Relaxed structures from a DFT study of an adatom of Ti on free-standing monolayer 2H-MoSe2

They can include metastable forms and reference structures, such as a clean host or a free molecule. Learned potentials proposed many of the starting structures, and made any amorphous part.

A slab (Mo36Se72Ti, charge -1, net moment 1 μB), relaxed in HSE06:
109
Lattice="19.6876 0 0 -9.8438 17.05 0 0 0 19" pbc="T T F"
Se 0.002 1.945 6.702
Se 16.405 1.945 6.702
Se -6.55 13.259 6.746
Se 3.269 13.259 6.746
Se 6.579 13.295 6.728
Se 9.828 13.295 6.728
Se -8.151 16.082 6.675
Se -4.905 16.109 6.749
Se 1.624 16.109 6.749
Se 4.87 16.083 6.675
Se 8.203 16.135 6.652
Se 3.283 1.916 6.753
Se 6.565 1.911 6.768
Se 9.842 1.912 6.768
Se 13.123 1.916 6.753
Se 1.649 4.744 6.775
Se 14.758 4.744 6.775
Se -1.64 4.752 6.765
Se 4.925 4.759 6.775
Se 8.203 4.76 6.778
Se 11.482 4.759 6.775
Se -3.283 7.584 6.777
Se 0.002 7.584 6.777
Se 3.286 7.594 6.78
Se 6.565 7.603 6.779
Se 9.842 7.603 6.779
Se 13.121 7.594 6.78
Se -4.919 10.422 6.77
Se -1.64 10.419 6.772
Se 1.638 10.422 6.77
Se 4.927 10.442 6.766
Se 8.203 10.448 6.765
Se 11.479 10.442 6.766
Se -3.275 13.262 6.761
Se -0.006 13.262 6.761
Se -1.64 16.112 6.764
Mo 0.032 -0.001 8.269
Mo 16.375 -0.001 8.269
Mo 3.28 0.005 8.375
Mo 6.563 0.01 8.411
Mo 9.844 0.01 8.411
Mo 13.127 0.005 8.375
Mo -1.64 2.841 8.384
Mo 1.636 2.831 8.402
Mo 14.77 2.831 8.402
Mo 4.921 2.856 8.415
Mo 8.203 2.859 8.42
Mo 11.486 2.856 8.415
Mo -3.281 5.685 8.422
Mo 0 5.685 8.421
Mo 3.284 5.697 8.427
Mo 6.563 5.705 8.428
Mo 9.844 5.705 8.428
Mo 13.123 5.696 8.427
Mo -4.921 8.534 8.426
Mo -1.64 8.528 8.426
Mo 1.64 8.534 8.426
Mo 4.925 8.552 8.425
Mo 8.203 8.557 8.424
Mo 11.481 8.552 8.425
Mo -6.56 11.38 8.411
Mo -3.28 11.373 8.418
Mo -0.001 11.373 8.418
Mo 3.28 11.38 8.411
Mo 6.57 11.413 8.401
Mo 9.837 11.413 8.401
Mo -8.2 14.23 8.37
Mo -4.918 14.216 8.4
Mo -1.64 14.215 8.412
Mo 1.637 14.216 8.4
Mo 4.919 14.23 8.37
Mo 8.203 14.318 8.353
Se 3.279 1.882 10.046
Se 13.128 1.882 10.046
Se -6.577 13.285 10.042
Se 3.296 13.285 10.042
Se 6.599 13.368 10.028
Se 9.808 13.368 10.028
Se -8.259 16.109 10.008
Se -4.941 16.112 10.047
Se 1.66 16.112 10.047
Se 4.978 16.108 10.008
Se -0.033 1.842 10.058
Se 16.44 1.841 10.058
Se 6.56 1.903 10.063
Se 9.847 1.903 10.063
Se -1.64 4.72 10.057
Se 1.64 4.724 10.063
Se 4.923 4.746 10.074
Se 11.484 4.746 10.074
Se 14.767 4.724 10.063
Se 8.203 4.752 10.074
Se -3.282 7.579 10.074
Se 0.001 7.579 10.074
Se 3.287 7.597 10.075
Se 6.566 7.608 10.075
Se 9.841 7.608 10.075
Se 13.12 7.597 10.075
Se -4.926 10.435 10.069
Se -1.64 10.428 10.07
Se 1.645 10.435 10.069
Se 4.937 10.467 10.062
Se 8.203 10.477 10.06
Se 11.47 10.467 10.062
Se -3.285 13.274 10.06
Se 0.005 13.274 10.06
Se -1.64 16.111 10.06
Ti 8.204 16.779 10.359
Se 8.205 15.737 12.348

A slab (Mo36Se72Ti, charge -2, net moment 4 μB), relaxed in HSE06:
109
Lattice="19.6876 0 0 -9.8438 17.05 0 0 0 19" pbc="T T F"
Se 0.001 1.878 7.141
Se 3.28 1.893 7.085
Se 6.556 1.894 7.07
Se 9.844 1.892 7.059
Se 13.133 1.894 7.07
Se 16.409 1.893 7.085
Se -1.639 4.722 7.085
Se 1.639 4.722 7.084
Se 4.918 4.73 7.07
Se 8.202 4.735 7.058
Se 11.486 4.735 7.058
Se 14.77 4.73 7.07
Se -3.28 7.576 7.063
Se 0 7.567 7.07
Se 3.28 7.576 7.063
Se 6.561 7.578 7.059
Se 9.844 7.578 7.058
Se 13.127 7.578 7.059
Se -4.922 10.42 7.063
Se -1.64 10.419 7.064
Se 1.641 10.419 7.063
Se 4.922 10.42 7.063
Se 8.207 10.425 7.07
Se 11.481 10.425 7.07
Se -6.573 13.269 7.084
Se -3.29 13.266 7.07
Se 0 13.261 7.063
Se 3.29 13.266 7.07
Se 6.573 13.269 7.084
Se 9.844 13.262 7.085
Se -8.218 16.111 7.142
Se -4.935 16.107 7.084
Se -1.642 16.102 7.063
Se 1.642 16.102 7.063
Se 4.935 16.107 7.084
Se 8.219 16.11 7.142
Mo 3.307 0.033 8.747
Mo 9.844 0 8.707
Mo 16.381 0.033 8.747
Mo 1.683 2.847 8.747
Mo 4.922 2.841 8.726
Mo 8.207 2.841 8.707
Mo 11.481 2.841 8.707
Mo 14.766 2.841 8.726
Mo 18.006 2.847 8.747
Mo -3.282 5.69 8.716
Mo 0 5.684 8.73
Mo 3.283 5.69 8.716
Mo 6.565 5.686 8.707
Mo 9.844 5.683 8.703
Mo 13.123 5.686 8.707
Mo -4.922 8.524 8.707
Mo -1.64 8.524 8.711
Mo 1.64 8.524 8.711
Mo 4.923 8.524 8.707
Mo 8.202 8.521 8.707
Mo 11.486 8.521 8.707
Mo -6.557 11.362 8.716
Mo -3.281 11.367 8.711
Mo 0 11.366 8.709
Mo 3.281 11.367 8.711
Mo 6.557 11.362 8.716
Mo 9.844 11.366 8.726
Mo -4.921 14.207 8.73
Mo -1.641 14.207 8.711
Mo 1.642 14.207 8.711
Mo 4.922 14.207 8.73
Mo 8.219 14.168 8.747
Mo 11.469 14.167 8.747
Mo -3.274 17.047 8.716
Mo 3.275 17.047 8.716
Mo 0 0.002 8.796
Se 3.306 1.908 10.41
Se 6.574 1.896 10.362
Se 9.844 1.894 10.354
Se 13.114 1.896 10.362
Se 16.382 1.908 10.41
Se 4.929 4.744 10.362
Se 8.206 4.737 10.352
Se 11.482 4.737 10.352
Se 14.759 4.744 10.362
Se -1.653 4.757 10.378
Se 1.654 4.757 10.378
Se -3.284 7.585 10.36
Se 0 7.584 10.364
Se 3.284 7.585 10.359
Se 6.563 7.577 10.354
Se 9.844 7.574 10.352
Se 13.125 7.577 10.354
Se -4.917 10.412 10.359
Se -1.639 10.42 10.356
Se 1.639 10.42 10.356
Se 4.917 10.412 10.359
Se 8.2 10.408 10.362
Se 11.488 10.408 10.362
Se -6.55 13.239 10.378
Se 6.55 13.239 10.378
Se 9.844 13.232 10.409
Se -3.275 13.257 10.364
Se 0 13.259 10.356
Se 3.275 13.257 10.364
Se -4.897 16.103 10.378
Se -1.632 16.101 10.359
Se 1.633 16.101 10.359
Se 4.897 16.102 10.378
Se 0 2.012 10.501
Se -8.101 16.043 10.498
Se 8.103 16.044 10.498
Ti 0.002 -0.002 11.942

A slab (Mo36Se72Ti, charge +2, net moment 2 μB), relaxed in rev-vdW-DF2:
109
Lattice="19.8217 0 0 -9.9108 17.1661 0 0 0 19" pbc="T T F"
Se 6.606 1.912 7.044
Se 9.911 1.911 7.031
Se 13.215 1.912 7.044
Se 4.959 4.765 7.044
Se 8.26 4.769 7.029
Se 11.561 4.769 7.029
Se 14.862 4.765 7.044
Se -3.307 7.625 7.035
Se 0 7.617 7.042
Se 3.307 7.625 7.035
Se 6.611 7.627 7.03
Se 9.911 7.628 7.029
Se 13.211 7.627 7.031
Se -4.961 10.49 7.035
Se -1.655 10.489 7.033
Se 1.655 10.489 7.033
Se 4.961 10.49 7.035
Se 8.264 10.489 7.044
Se 11.558 10.489 7.044
Se -3.315 13.358 7.042
Se 0 13.355 7.033
Se 3.314 13.358 7.042
Se -1.654 16.217 7.035
Se 1.654 16.217 7.035
Se 0 1.904 7.111
Se 3.307 1.909 7.067
Se 16.514 1.909 7.067
Se -1.658 4.757 7.061
Se 1.658 4.757 7.061
Se 9.911 13.347 7.067
Se -6.62 13.352 7.062
Se 6.62 13.352 7.061
Se -8.262 16.214 7.11
Se -4.962 16.223 7.061
Se 4.962 16.223 7.061
Se 8.262 16.214 7.11
Mo 6.616 0.007 8.721
Mo 9.911 0.005 8.707
Mo 13.205 0.007 8.721
Mo 4.966 2.867 8.733
Mo 8.264 2.867 8.709
Mo 11.558 2.866 8.709
Mo 14.856 2.867 8.733
Mo 0 5.714 8.729
Mo 3.314 5.727 8.721
Mo 6.614 5.723 8.709
Mo 9.911 5.722 8.704
Mo 13.207 5.723 8.709
Mo 16.508 5.727 8.721
Mo -1.655 8.58 8.709
Mo 1.655 8.58 8.709
Mo 4.96 8.58 8.707
Mo 8.261 8.576 8.709
Mo 11.56 8.576 8.709
Mo 14.862 8.58 8.707
Mo -3.307 11.443 8.709
Mo 0 11.444 8.704
Mo 3.307 11.443 8.709
Mo 6.608 11.433 8.721
Mo 9.911 11.432 8.733
Mo 13.213 11.433 8.721
Mo -4.962 14.309 8.729
Mo -1.653 14.309 8.709
Mo 1.652 14.309 8.709
Mo 4.962 14.309 8.729
Mo 0 0 8.784
Mo 3.325 0.023 8.761
Mo 16.497 0.023 8.761
Mo 1.682 2.867 8.761
Mo 18.139 2.868 8.761
Mo 8.268 14.275 8.761
Mo 11.553 14.276 8.761
Se 3.343 1.93 10.432
Se 6.631 1.915 10.395
Se 9.911 1.911 10.383
Se 13.191 1.915 10.395
Se 16.479 1.93 10.432
Se 0 1.976 10.424
Se -1.671 4.804 10.409
Se 1.671 4.804 10.409
Se 4.974 4.785 10.395
Se 8.266 4.772 10.383
Se 11.556 4.772 10.383
Se 14.848 4.785 10.395
Se -3.31 7.64 10.387
Se 0 7.638 10.387
Se 3.31 7.64 10.387
Se 6.61 7.627 10.383
Se 9.911 7.621 10.383
Se 13.211 7.627 10.383
Se -4.949 10.48 10.387
Se -1.651 10.491 10.38
Se 1.651 10.491 10.38
Se 4.949 10.48 10.387
Se 8.253 10.466 10.395
Se 11.568 10.466 10.395
Se -6.586 13.317 10.409
Se -3.296 13.347 10.387
Se 0 13.35 10.38
Se 3.296 13.347 10.387
Se 6.586 13.317 10.409
Se 9.911 13.307 10.432
Se -8.2 16.178 10.424
Se -4.915 16.212 10.409
Se -1.639 16.212 10.387
Se 1.639 16.212 10.387
Se 4.915 16.212 10.409
Se 8.2 16.178 10.424
Ti 0 0 11.971

A slab (Mo36Se72Ti, charge +1, net moment 3 μB), relaxed in rev-vdW-DF2:
109
Lattice="19.8217 0 0 -9.9108 17.1661 0 0 0 19" pbc="T T F"
Se 6.609 1.912 7.046
Se 9.915 1.911 7.04
Se 4.96 4.768 7.047
Se 8.264 4.771 7.039
Se 11.566 4.77 7.043
Se -3.305 7.627 7.049
Se 3.306 7.629 7.042
Se 6.612 7.631 7.04
Se 9.914 7.631 7.044
Se 13.214 7.629 7.048
Se -4.958 10.49 7.049
Se -1.655 10.489 7.045
Se 1.652 10.489 7.042
Se 4.959 10.491 7.043
Se -0.001 13.352 7.042
Se 3.31 13.355 7.048
Se -1.651 16.214 7.042
Se 1.654 16.215 7.043
Se -0.002 1.898 7.111
Se 3.309 1.911 7.055
Se 13.22 1.912 7.054
Se 16.517 1.908 7.074
Se -1.656 4.759 7.068
Se 1.654 4.766 7.059
Se 14.867 4.766 7.057
Se -0.001 7.621 7.052
Se 8.266 10.493 7.054
Se 11.561 10.492 7.057
Se 9.91 13.35 7.074
Se -6.617 13.353 7.068
Se -3.311 13.354 7.051
Se 6.615 13.353 7.061
Se -8.268 16.215 7.11
Se -4.956 16.216 7.058
Se 4.961 16.218 7.062
Se 8.267 16.217 7.117
Mo 3.328 0.024 8.745
Mo 6.617 0.005 8.722
Mo 9.912 0.003 8.714
Mo 13.208 0.003 8.725
Mo 1.684 2.87 8.745
Mo 4.963 2.865 8.729
Mo 8.264 2.866 8.715
Mo 11.561 2.865 8.719
Mo 14.862 2.865 8.741
Mo -3.308 5.728 8.731
Mo 0.001 5.718 8.734
Mo 3.313 5.728 8.722
Mo 6.614 5.724 8.715
Mo 9.913 5.723 8.716
Mo 13.212 5.724 8.723
Mo -4.956 8.583 8.722
Mo -1.653 8.582 8.721
Mo 1.654 8.582 8.717
Mo 4.959 8.582 8.714
Mo 8.262 8.58 8.719
Mo 11.563 8.58 8.723
Mo -6.605 11.437 8.731
Mo -3.305 11.443 8.721
Mo 0 11.444 8.715
Mo 3.304 11.443 8.716
Mo 6.606 11.437 8.725
Mo 9.912 11.438 8.741
Mo -4.958 14.308 8.734
Mo -1.651 14.308 8.717
Mo 1.651 14.307 8.716
Mo 4.957 14.306 8.732
Mo 16.496 0.01 8.759
Mo 18.145 2.865 8.76
Mo 8.256 14.282 8.759
Mo 11.554 14.281 8.76
Mo 9.908 17.164 8.788
Se 3.331 1.923 10.422
Se 6.624 1.913 10.394
Se 9.911 1.909 10.389
Se 13.199 1.91 10.401
Se 16.493 1.917 10.432
Se 0.019 1.968 10.426
Se -1.664 4.794 10.413
Se 1.671 4.794 10.406
Se 4.969 4.78 10.394
Se 8.264 4.771 10.389
Se 11.559 4.77 10.393
Se 14.856 4.781 10.405
Se -3.306 7.639 10.399
Se 0.003 7.636 10.396
Se 3.309 7.637 10.391
Se 6.609 7.628 10.389
Se 9.911 7.625 10.393
Se 13.214 7.629 10.396
Se -4.948 10.484 10.399
Se -1.649 10.492 10.392
Se 1.651 10.491 10.388
Se 4.95 10.483 10.392
Se 8.253 10.475 10.401
Se 11.568 10.476 10.405
Se -6.591 13.329 10.413
Se 3.295 13.347 10.393
Se 6.584 13.322 10.413
Se 9.906 13.325 10.432
Se -3.296 13.35 10.396
Se 0 13.351 10.388
Se -8.197 16.199 10.425
Se -4.923 16.217 10.405
Se -1.642 16.214 10.391
Se 1.643 16.211 10.392
Se 4.919 16.207 10.412
Se 8.154 16.152 10.502
Ti 0.006 0.002 11.961

A slab (Mo36Se72Ti), relaxed in rev-vdW-DF2:
109
Lattice="19.8217 0 0 -9.9108 17.1661 0 0 0 19" pbc="T T F"
Se -0.003 1.946 7.039
Se 16.521 1.946 7.04
Se 3.297 1.904 7.065
Se 6.606 1.902 7.065
Se 9.912 1.902 7.065
Se 13.221 1.904 7.066
Se -1.652 4.777 7.066
Se 1.661 4.767 7.066
Se 4.958 4.769 7.06
Se 8.259 4.769 7.06
Se 11.561 4.769 7.06
Se 14.857 4.767 7.066
Se -3.307 7.633 7.066
Se 0.003 7.633 7.066
Se 3.308 7.637 7.065
Se 6.61 7.637 7.069
Se 9.908 7.637 7.069
Se 13.21 7.637 7.064
Se -4.961 10.495 7.076
Se -1.652 10.491 7.07
Se 1.658 10.495 7.076
Se 4.966 10.51 7.084
Se 8.259 10.505 7.088
Se 11.552 10.509 7.084
Se -3.306 13.35 7.073
Se 0.003 13.35 7.073
Se -6.62 13.35 7.089
Se 3.317 13.35 7.09
Se -8.245 16.17 7.057
Se -4.956 16.206 7.073
Se -1.652 16.21 7.071
Se 1.652 16.206 7.074
Se 4.941 16.17 7.058
Se 8.259 16.184 7.13
Se 6.682 13.409 7.205
Se 9.836 13.409 7.204
Mo 0.02 0.045 8.678
Mo 16.498 0.045 8.678
Mo -1.652 2.878 8.737
Mo 1.656 2.86 8.738
Mo 4.955 2.862 8.734
Mo 8.259 2.861 8.734
Mo 11.563 2.862 8.734
Mo 14.862 2.861 8.739
Mo 0.003 5.724 8.737
Mo 3.31 5.727 8.735
Mo 6.608 5.722 8.734
Mo 9.91 5.722 8.734
Mo 13.208 5.727 8.735
Mo 16.515 5.724 8.737
Mo -1.652 8.581 8.739
Mo 1.654 8.582 8.741
Mo 4.956 8.585 8.743
Mo 8.259 8.583 8.748
Mo 11.562 8.585 8.743
Mo 14.864 8.582 8.741
Mo -3.302 11.442 8.745
Mo -0.001 11.442 8.745
Mo -4.954 14.301 8.75
Mo -1.652 14.303 8.744
Mo -6.615 17.163 8.736
Mo -3.305 17.164 8.743
Mo 0.002 17.164 8.743
Mo 3.312 17.163 8.737
Mo -6.606 11.444 8.758
Mo 3.302 11.444 8.759
Mo 6.61 11.427 8.777
Mo 9.908 11.426 8.777
Mo -8.244 14.302 8.788
Mo 1.65 14.301 8.751
Mo 4.94 14.302 8.788
Mo 8.259 14.411 8.978
Se 3.314 1.903 10.407
Se 6.608 1.91 10.408
Se 9.91 1.91 10.408
Se 13.204 1.904 10.408
Se -1.652 4.784 10.41
Se 1.664 4.777 10.405
Se 4.959 4.768 10.407
Se 8.259 4.767 10.406
Se 11.559 4.768 10.408
Se 14.854 4.778 10.405
Se -3.305 7.629 10.412
Se 0.002 7.629 10.412
Se 3.306 7.629 10.412
Se 6.606 7.622 10.413
Se 9.912 7.622 10.413
Se 13.212 7.629 10.412
Se -4.949 10.484 10.42
Se -1.652 10.486 10.416
Se 1.645 10.484 10.421
Se 4.943 10.474 10.434
Se 8.259 10.469 10.449
Se 11.575 10.474 10.434
Se -6.583 13.345 10.443
Se -3.299 13.349 10.419
Se -0.005 13.349 10.419
Se 3.279 13.345 10.443
Se -8.306 16.231 10.413
Se -4.965 16.215 10.416
Se -1.652 16.212 10.415
Se 1.662 16.215 10.417
Se 5.003 16.231 10.414
Se 0.005 1.951 10.464
Se 16.513 1.951 10.464
Se 6.532 13.3 10.482
Se 9.986 13.3 10.481
Ti 8.259 17.161 10.695
Se 8.261 15.263 11.961
